Relaxed structures from a DFT study of interstitial O at the asymmetric 70° grain boundary (10 -6 -4 1)/(8 -6 -2 -9) in hcp Ru

They can include metastable forms and reference structures, such as a clean host or a free molecule. Learned potentials proposed many of the starting structures, and made any amorphous part.

The boundary with its guest (O2Ru236), relaxed in r2SCAN:
238
Lattice="9.7382 0 -0.0001 4.1066 10.3436 -0.0022 1.4016 -5.1635 32.3792" pbc="T T T"
Ru 10.281 10.174 0.024
Ru 6.545 8.143 0.311
Ru 3.915 8.488 0.275
Ru 2.805 6.107 0.572
Ru 9.912 6.45 0.55
Ru 8.793 4.066 0.817
Ru 6.177 4.419 0.777
Ru 2.443 2.381 1.049
Ru 5.063 2.039 1.082
Ru 8.419 0.349 1.307
Ru 1.317 0.014 1.356
Ru 11.407 8.331 1.642
Ru 8.785 8.663 1.61
Ru 5.054 6.62 1.85
Ru 7.655 6.283 1.915
Ru 3.935 4.245 2.143
Ru 11.054 4.563 2.114
Ru 9.93 2.197 2.418
Ru 7.303 2.556 2.43
Ru 6.173 0.175 2.71
Ru 3.546 0.511 2.674
Ru 3.907 8.849 2.909
Ru 6.493 8.502 2.974
Ru 9.937 6.765 3.137
Ru 12.566 6.467 3.184
Ru 8.832 4.407 3.503
Ru 6.207 4.757 3.474
Ru 5.042 2.408 3.746
Ru 2.426 2.723 3.753
Ru 8.374 0.7 3.924
Ru 1.301 0.365 4.028
Ru 8.803 9.007 4.215
Ru 11.453 8.654 4.356
Ru 7.613 6.663 4.52
Ru 5.016 7.065 4.618
Ru 3.985 4.635 4.711
Ru 11.082 4.952 4.861
Ru 9.938 2.546 5.016
Ru 7.26 2.958 5.147
Ru 6.146 0.542 5.433
Ru 3.502 0.791 5.39
O 11.01 6.972 5.427
Ru 8.713 5.003 6.027
Ru 6.916 8.666 5.99
Ru 6.067 5.215 6.241
Ru 8.645 0.163 6.339
Ru 4.861 2.788 6.256
Ru 9.312 7.686 6.326
Ru 2.215 2.821 6.627
Ru 4.279 8.23 6.589
Ru 1.327 0.226 6.656
Ru 3.364 5.106 7.066
Ru 11.692 7.408 7.235
Ru 9.272 2.44 7.358
Ru 10.597 4.858 7.574
Ru 6.729 1.919 7.666
Ru 6.874 -0.668 7.803
Ru 7.472 6.84 7.905
Ru 4.414 -1.082 8.239
Ru 3.976 1.539 8.208
Ru 7.729 4.29 8.159
Ru 4.894 6.516 8.542
Ru 5.217 3.881 8.575
Ru 5.902 8.9 8.624
Ru 11.146 1.287 8.841
Ru 2.577 3.565 9.126
Ru 11.977 6.131 9.248
Ru 8.58 0.828 9.308
Ru 13.029 8.533 9.318
Ru 9.28 5.83 9.63
Ru 9.704 3.225 9.722
Ru 5.905 0.441 9.844
Ru 10.42 8.194 9.858
Ru 7.059 2.806 10.214
Ru 6.663 5.456 10.161
Ru 3.284 0.093 10.401
Ru 7.776 7.846 10.365
Ru 4.437 2.443 10.717
Ru 4.09 5.095 10.678
Ru 10.432 -0.264 10.888
Ru 5.186 7.484 10.955
Ru 11.568 2.103 11.302
Ru 11.189 4.714 11.268
Ru 7.804 -0.653 11.452
Ru 12.312 7.108 11.55
Ru 8.931 1.705 11.786
Ru 8.564 4.352 11.755
Ru 5.176 -1.013 11.986
Ru 9.673 6.727 12.057
Ru 6.312 1.344 12.327
Ru 5.946 3.965 12.297
Ru 2.571 -1.379 12.522
Ru 7.059 6.365 12.6
Ru 3.326 3.608 12.829
Ru 3.697 0.988 12.863
Ru 9.697 -1.734 13.084
Ru 4.441 5.994 13.13
Ru 10.807 0.622 13.393
Ru 10.422 3.234 13.367
Ru 7.062 -2.108 13.622
Ru 11.553 5.618 13.682
Ru 8.19 0.248 13.93
Ru 7.807 2.871 13.891
Ru 8.93 5.251 14.201
Ru 8.553 7.863 14.152
Ru 5.191 2.504 14.429
Ru 5.565 -0.114 14.464
Ru 6.31 4.883 14.737
Ru 5.932 7.494 14.69
Ru 2.943 -0.479 15
Ru 2.569 2.136 14.959
Ru 13.05 7.129 15.231
Ru 3.69 4.513 15.276
Ru 10.062 -0.847 15.542
Ru 9.684 1.766 15.5
Ru 10.804 4.145 15.813
Ru 10.425 6.762 15.769
Ru 7.063 1.4 16.035
Ru 7.44 -1.217 16.077
Ru 8.183 3.773 16.344
Ru 7.805 6.39 16.301
Ru 4.821 -1.588 16.609
Ru 4.442 1.028 16.565
Ru 5.184 6.02 16.836
Ru 5.562 3.407 16.878
Ru 2.195 -1.956 17.147
Ru 11.555 0.66 17.102
Ru 12.677 3.037 17.419
Ru 12.303 5.652 17.378
Ru 8.935 0.29 17.641
Ru 9.314 -2.321 17.688
Ru 10.055 2.669 17.949
Ru 9.681 5.287 17.914
Ru 6.693 -2.69 18.226
Ru 6.316 -0.078 18.177
Ru 7.056 4.925 18.448
Ru 7.439 2.302 18.487
Ru 3.693 -0.445 18.696
Ru 8.184 7.281 18.756
Ru 4.824 1.939 19.011
Ru 4.439 4.551 18.985
Ru 10.805 -0.821 19.248
Ru 5.549 6.907 19.294
Ru 11.92 1.565 19.55
Ru 11.549 4.185 19.515
Ru 8.187 -1.191 19.779
Ru 12.675 6.553 19.856
Ru 9.3 1.209 20.081
Ru 8.934 3.829 20.051
Ru 5.573 -1.553 20.321
Ru 10.07 6.186 20.392
Ru 6.682 0.822 20.623
Ru 6.315 3.468 20.592
Ru 2.934 -1.935 20.828
Ru 7.442 5.827 20.926
Ru 4.057 0.459 21.11
Ru 3.678 3.07 21.076
Ru 10.059 -2.311 21.423
Ru 4.814 5.437 21.49
Ru 11.156 0.078 21.701
Ru 10.809 2.73 21.661
Ru 7.47 -2.672 22.013
Ru 11.961 5.08 21.977
Ru 8.583 -0.283 22.217
Ru 8.187 2.367 22.165
Ru 4.826 -3.021 22.52
Ru 9.341 4.733 22.535
Ru 5.966 -0.656 22.748
Ru 5.542 1.948 22.656
Ru 2.217 -3.36 23.06
Ru 3.269 -0.958 23.13
Ru 6.665 4.346 23.07
Ru 12.669 1.609 23.253
Ru 4.1 3.886 23.538
Ru 9.343 -3.726 23.754
Ru 10.352 -1.343 23.836
Ru 10.029 1.293 23.803
Ru 10.832 6.255 24.139
Ru 7.517 0.884 24.219
Ru 11.27 3.635 24.17
Ru 7.774 -1.666 24.473
Ru 8.372 5.841 24.575
Ru 8.517 3.254 24.712
Ru 4.649 0.316 24.804
Ru 5.974 2.734 25.02
Ru 3.554 -2.235 25.143
Ru 11.882 0.067 25.312
Ru 13.919 4.947 25.723
Ru 10.967 -3.057 25.789
Ru 13.031 2.353 25.751
Ru 6.601 5.011 26.039
Ru 5.934 -2.513 26.052
Ru 9.179 -0.042 26.137
Ru 10.385 2.386 26.122
Ru 8.33 -3.492 26.389
Ru 6.533 0.17 26.351
O 4.237 -1.792 26.949
Ru 9.1 4.632 26.945
Ru 11.744 4.382 26.989
Ru 7.986 2.215 27.231
Ru 5.308 2.628 27.362
Ru 4.164 0.221 27.517
Ru 11.261 0.539 27.667
Ru 10.23 -1.891 27.76
Ru 7.633 -1.49 27.858
Ru 3.792 -3.48 28.022
Ru 6.442 -3.833 28.164
Ru 13.945 4.809 28.35
Ru 6.872 4.473 28.454
Ru 12.82 2.451 28.625
Ru 10.204 2.765 28.632
Ru 9.039 0.416 28.904
Ru 6.414 0.767 28.876
Ru 5.309 -1.592 29.241
Ru 2.68 -1.293 29.194
Ru 8.753 -3.329 29.404
Ru 11.338 -3.676 29.47
Ru 11.7 4.662 29.704
Ru 9.073 4.999 29.668
Ru 7.943 2.618 29.948
Ru 5.316 2.976 29.96
Ru 11.311 0.929 30.235
Ru 4.192 0.61 30.264
Ru 10.192 -1.447 30.528
Ru 7.591 -1.11 30.464
Ru 3.839 -3.158 30.736
Ru 6.461 -3.489 30.768
Ru 13.929 5.159 31.022
Ru 6.827 4.824 31.071
Ru 12.803 2.792 31.329
Ru 10.183 3.134 31.296
Ru 9.069 0.755 31.601
Ru 6.453 1.107 31.561
Ru 5.334 -1.277 31.828
Ru 12.441 -0.933 31.806
Ru 11.331 -3.315 32.103
Ru 8.701 -2.97 32.067
Ru 4.965 -5.001 32.354
